Relaxed point defects in In3Ga4Al5As12 (I-4)

Each is one defect in a periodic cell, named by the atoms that it adds and removes. Nearby atoms may have rearranged, and its site needn't be the most stable one. Unless it was free, the lattice is the bulk crystal's, which may come from another functional.

One As vacancy (Al20As47Ga16In12, charge +3), relaxed in r2SCAN:
95
Lattice="0 11.5725 0 11.5725 5.7862 0 2.8931 -2.8931 -17.2698" pbc="T T T"
As 4.418 -1.369 -15.784
As 7.161 1.381 -15.814
As 4.415 4.422 -15.774
As 10.206 4.414 -15.781
As 12.966 7.143 -15.791
As 7.161 7.161 -15.806
As 10.209 10.201 -15.776
As 12.935 12.955 -15.785
Al 8.674 5.799 -14.462
Al 5.797 8.671 -14.462
Al 11.618 8.685 -14.451
Al 8.689 11.608 -14.454
Al 2.903 -0.006 -14.41
Al 5.789 2.878 -14.442
Al 11.568 2.895 -14.41
Al 2.867 5.788 -14.433
As 7.367 4.237 -13.05
As 10.098 7.269 -13.068
As 7.266 10.096 -13.072
As 4.273 1.526 -13.035
As 13.093 4.261 -13.033
As 4.239 7.362 -13.049
As 13.099 10.048 -13.024
As 10.051 13.09 -13.029
In 5.514 5.514 -11.816
Ga 8.969 8.972 -11.845
In 5.784 0.036 -11.521
Ga 2.894 2.883 -11.536
Ga 8.686 2.853 -11.511
In 11.626 5.799 -11.518
Ga 2.837 8.664 -11.511
In 11.567 11.561 -11.543
As 10.108 4.225 -10.053
As 4.215 10.09 -10.058
As 7.301 1.524 -10.016
As 4.253 4.249 -9.968
As 13.102 7.322 -10.018
As 10.025 10.03 -9.981
As 13.075 13.065 -10.018
Ga 2.869 0.032 -8.608
Al 5.797 2.864 -8.625
Ga 2.846 5.78 -8.63
Al 11.593 8.66 -8.642
Ga 8.654 11.599 -8.635
Al 11.601 14.433 -8.611
Ga 8.982 5.441 -8.317
Al 5.429 8.981 -8.318
As 10.193 12.934 -7.257
As 4.415 1.376 -7.243
As 1.358 4.396 -7.249
As 7.13 4.398 -7.22
As 4.401 7.113 -7.239
As 10.221 7.18 -7.214
As 1.38 10.192 -7.248
As 7.185 10.201 -7.221
Ga 11.562 11.562 -5.752
In 2.891 2.892 -5.736
Ga 5.801 5.803 -5.687
Ga 11.609 5.766 -5.708
In 2.869 8.674 -5.705
In 8.667 8.657 -5.685
Ga 5.774 11.592 -5.716
In 8.698 14.428 -5.702
As 4.414 4.41 -4.252
As 1.357 7.136 -4.25
As 10.205 10.198 -4.25
As 1.382 1.378 -4.238
As 10.206 4.409 -4.246
As 7.156 7.156 -4.209
As 4.417 10.194 -4.248
As 7.155 12.939 -4.227
Al 5.782 2.898 -2.865
Al 2.893 5.782 -2.875
Al 8.692 5.773 -2.856
Al 5.778 8.69 -2.852
Al 11.572 8.679 -2.868
Al 2.895 11.566 -2.87
Al 8.69 11.563 -2.864
Al 11.575 14.46 -2.871
As 1.522 4.266 -1.51
As 7.312 4.258 -1.504
As 4.257 7.308 -1.509
As 10.056 7.305 -1.506
As 1.518 10.05 -1.509
As 7.313 10.051 -1.499
As 4.265 13.091 -1.51
As 10.058 13.09 -1.504
In 0.003 0.001 -0.015
Ga 2.889 2.889 -0.026
In 0.01 5.786 -0.015
In 5.797 5.798 -0.031
Ga 2.883 8.676 -0.022
Ga 8.686 8.675 -0.013
In 5.8 11.586 -0.022
Ga 8.685 14.461 -0.014

One As vacancy (Al20As47Ga16In12, charge +2, atomic moments summing to 0.4 μB), relaxed in r2SCAN:
95
Lattice="0 11.5725 0 11.5725 5.7862 0 2.8931 -2.8931 -17.2698" pbc="T T T"
Ga 11.591 11.566 -17.267
As 4.408 -1.371 -15.783
As 7.148 1.397 -15.772
As 4.412 4.418 -15.77
As 10.198 4.4 -15.781
As 12.948 7.145 -15.783
As 7.158 7.155 -15.787
As 10.201 10.198 -15.776
As 12.959 12.943 -15.76
Al 2.896 -0.003 -14.406
Al 5.783 2.923 -14.385
Al 11.568 2.886 -14.408
Al 2.908 5.78 -14.383
Al 8.664 5.763 -14.433
Al 5.762 8.66 -14.438
Al 11.599 8.689 -14.43
Al 8.685 11.596 -14.436
As 10.087 7.257 -13.064
As 7.253 10.083 -13.072
As 4.267 1.529 -13.033
As 7.308 4.308 -12.983
As 13.091 4.258 -13.036
As 4.294 7.312 -12.997
As 13.094 10.047 -13.019
As 10.042 13.09 -13.028
Ga 8.869 8.872 -11.787
In 5.779 0.032 -11.523
Ga 2.934 2.926 -11.537
Ga 8.666 2.883 -11.543
In 11.636 5.807 -11.519
Ga 2.859 8.649 -11.545
In 11.549 11.551 -11.542
In 5.886 5.913 -11.424
As 10.107 4.227 -10.068
As 4.213 10.076 -10.066
As 7.301 1.531 -10.026
As 4.31 4.306 -10.021
As 13.127 7.338 -10.026
As 10.011 10.008 -9.995
As 13.079 13.058 -10.031
Al 5.77 2.878 -8.65
Ga 2.863 5.749 -8.655
Al 11.587 8.654 -8.651
Ga 8.651 11.585 -8.652
Ga 2.875 0.022 -8.617
Al 11.595 14.427 -8.631
Al 5.511 8.861 -8.45
Ga 8.924 5.473 -8.387
As 4.414 1.371 -7.256
As 1.353 4.395 -7.26
As 1.372 10.187 -7.265
As 7.168 10.175 -7.263
As 10.189 12.929 -7.271
As 7.122 4.387 -7.231
As 4.385 7.108 -7.246
As 10.204 7.169 -7.239
In 2.887 2.888 -5.752
Ga 11.561 11.563 -5.762
Ga 5.793 5.797 -5.71
Ga 11.594 5.76 -5.733
In 2.874 8.681 -5.73
In 8.663 8.662 -5.714
Ga 5.769 11.57 -5.749
In 8.695 14.43 -5.726
As 1.37 1.375 -4.253
As 4.412 4.404 -4.257
As 10.2 4.405 -4.254
As 1.361 7.141 -4.261
As 4.412 10.193 -4.254
As 10.2 10.194 -4.259
As 7.152 12.927 -4.252
As 7.154 7.153 -4.225
Al 5.785 2.886 -2.875
Al 2.889 5.779 -2.879
Al 8.683 5.77 -2.862
Al 5.775 8.682 -2.862
Al 11.566 8.675 -2.872
Al 2.889 11.571 -2.876
Al 8.683 11.563 -2.872
Al 11.575 14.457 -2.877
As 7.312 4.249 -1.499
As 1.517 4.262 -1.507
As 4.254 7.303 -1.509
As 10.048 7.302 -1.505
As 1.518 10.048 -1.512
As 7.304 10.05 -1.504
As 4.26 13.097 -1.506
As 10.056 13.086 -1.507
Ga 2.889 2.9 -0.004
In 0.004 5.785 -0.004
In 5.785 5.782 -0.021
Ga 2.885 8.677 -0.012
Ga 8.672 8.672 -0.009
In 5.784 11.575 -0.014
In 11.57 17.353 -0.011

One As vacancy (Al20As47Ga16In12, charge -4, atomic moments summing to 0.5 μB), relaxed in r2SCAN:
95
Lattice="0 11.5725 0 11.5725 5.7862 0 2.8931 -2.8931 -17.2698" pbc="T T T"
Ga 5.785 0.01 -17.25
Ga 5.799 5.79 -17.254
In 2.893 8.677 -17.263
Ga 11.566 11.563 -17.258
In 2.888 2.892 -17.242
In 8.679 2.891 -17.249
Ga 11.558 5.786 -17.25
In 8.675 8.667 -17.245
As 4.406 -1.371 -15.764
As 4.415 4.421 -15.757
As 12.941 12.941 -15.763
As 7.145 1.397 -15.737
As 10.175 4.429 -15.739
As 7.153 7.159 -15.743
As 12.912 7.172 -15.742
As 10.19 10.195 -15.749
Al 2.879 0.005 -14.382
Al 11.557 2.889 -14.378
Al 2.908 5.804 -14.351
Al 5.805 2.954 -14.314
Al 8.67 5.804 -14.286
Al 11.488 8.642 -14.3
Al 5.779 8.698 -14.333
Al 8.629 11.538 -14.35
As 4.255 1.532 -13.02
As 13.075 4.273 -13.017
As 4.315 7.26 -12.98
As 7.361 9.97 -12.96
As 13.076 10.046 -13.02
As 10.035 13.082 -13.018
As 7.239 4.366 -12.89
As 9.903 7.388 -12.873
In 5.804 11.539 -11.558
Ga 2.881 2.893 -11.488
Ga 8.683 2.926 -11.501
In 11.488 5.78 -11.529
Ga 2.929 8.683 -11.544
In 11.554 11.558 -11.478
In 6.038 6.17 -11.041
Ga 8.215 8.41 -10.88
As 4.305 4.257 -10.067
As 7.312 1.497 -10.024
As 10.025 4.274 -9.977
As 13.067 7.287 -10.025
As 4.321 10.01 -10.029
As 10.049 10.015 -10.011
As 13.127 13.082 -10.025
Ga 8.388 6.175 -9.085
Al 6.115 8.41 -9.114
Ga 2.909 -0.038 -8.689
Ga 2.963 5.754 -8.655
Al 11.577 14.462 -8.684
Al 5.784 2.892 -8.648
Al 11.576 8.693 -8.611
Ga 8.711 11.54 -8.632
As 7.199 4.456 -7.365
As 4.534 7.19 -7.388
As 7.135 10.095 -7.379
As 4.421 1.342 -7.273
As 10.19 7.114 -7.333
As 1.386 10.176 -7.269
As 10.217 12.954 -7.253
As 1.41 4.416 -7.247
Ga 5.803 5.758 -5.85
In 2.968 8.632 -5.855
In 8.707 8.659 -5.855
In 2.916 2.869 -5.77
In 8.652 2.932 -5.83
Ga 11.567 5.806 -5.809
Ga 5.829 11.506 -5.832
Ga 11.588 11.571 -5.769
As 4.431 4.414 -4.27
As 10.208 4.411 -4.272
As 7.17 7.149 -4.297
As 1.403 7.164 -4.274
As 4.427 10.183 -4.277
As 10.198 10.186 -4.274
As 7.167 12.931 -4.289
As 1.381 1.358 -4.25
Al 5.798 2.88 -2.901
Al 2.902 5.779 -2.892
Al 8.679 5.785 -2.905
Al 5.802 8.662 -2.91
Al 11.572 8.674 -2.891
Al 2.912 11.563 -2.888
Al 8.683 11.569 -2.9
Al 11.582 14.464 -2.902
As 1.515 4.267 -1.505
As 7.307 4.264 -1.507
As 4.274 7.303 -1.509
As 10.044 7.306 -1.501
As 1.526 10.048 -1.506
As 7.304 10.05 -1.51
As 4.275 13.094 -1.499
As 10.058 13.089 -1.509
